Relaxed structures: PtSeS on Mo0.25W0.75S2

In the stack, the two sheets are strained by up to about 3% to share a cell.

The stack (Mo4Pt13S45Se13W12), relaxed in r2SCAN+rVV10:
87
Lattice="12.851 0 0 -6.4255 11.1293 0 0 0 23.0832" pbc="T T F"
S 0.001 1.858 7.009
S 3.213 1.854 7.016
S 6.425 1.858 7.014
S 9.638 1.856 7.014
S -1.603 4.636 7.012
S 1.604 4.636 7.013
S 4.822 4.635 7.014
S 8.029 4.636 7.014
S -3.213 7.423 7.014
S 0 7.42 7.018
S 3.212 7.423 7.013
S 6.425 7.419 7.017
S -4.816 10.199 7.011
S -1.609 10.2 7.014
S 1.608 10.2 7.013
S 4.816 10.2 7.01
Mo 6.425 0.001 8.563
W -1.599 2.787 8.558
W 1.602 2.785 8.56
W 4.825 2.786 8.564
W 8.026 2.787 8.562
Mo -3.212 5.565 8.563
W 0.002 5.558 8.562
Mo 3.213 5.565 8.563
W 6.425 5.557 8.565
W -4.814 8.349 8.562
W -1.613 8.35 8.564
W 1.612 8.352 8.563
W 4.811 8.35 8.561
W -3.213 11.12 8.562
W 3.211 11.124 8.558
Mo 6.425 11.128 8.556
S 3.212 1.85 10.107
S 0.002 1.854 10.1
S 6.427 1.859 10.114
S 9.642 1.859 10.101
S -1.598 4.635 10.11
S 1.606 4.632 10.112
S 4.821 4.635 10.116
S 8.032 4.638 10.114
S -3.213 7.421 10.115
S 0.001 7.42 10.111
S 3.21 7.425 10.114
S 6.422 7.42 10.108
S -4.821 10.197 10.107
S -1.61 10.199 10.115
S 1.608 10.205 10.111
S 4.813 10.204 10.102
S 5.748 0.455 13.482
S 9.203 1.307 13.49
S -0.186 2.171 13.493
S 3.277 3.028 13.485
S 6.733 3.879 13.482
S -2.662 4.737 13.486
S 0.801 5.594 13.484
S 4.266 6.446 13.483
S 7.726 7.304 13.484
S -1.668 8.161 13.481
S 1.794 9.011 13.484
S 5.257 9.869 13.491
S -4.133 10.732 13.487
Pt 0.311 0.17 14.729
Pt 3.771 1.027 14.727
Pt 7.228 1.883 14.727
Pt 10.689 2.739 14.729
Pt 1.299 3.596 14.728
Pt 4.759 4.451 14.727
Pt 8.218 5.307 14.727
Pt -1.173 6.164 14.726
Pt 2.287 7.018 14.726
Pt 5.748 7.874 14.728
Pt -3.643 8.731 14.726
Pt -0.185 9.586 14.725
Pt 3.275 10.443 14.727
Se 11.184 0.74 16.106
Se 1.794 1.598 16.106
Se 5.253 2.454 16.107
Se 8.711 3.309 16.107
Se -0.678 4.166 16.106
Se 2.782 5.021 16.107
Se 6.241 5.877 16.108
Se -3.151 6.734 16.106
Se 0.31 7.589 16.105
Se 3.77 8.444 16.106
Se 7.23 9.301 16.106
Se -2.16 10.158 16.106
Se 1.298 11.014 16.106
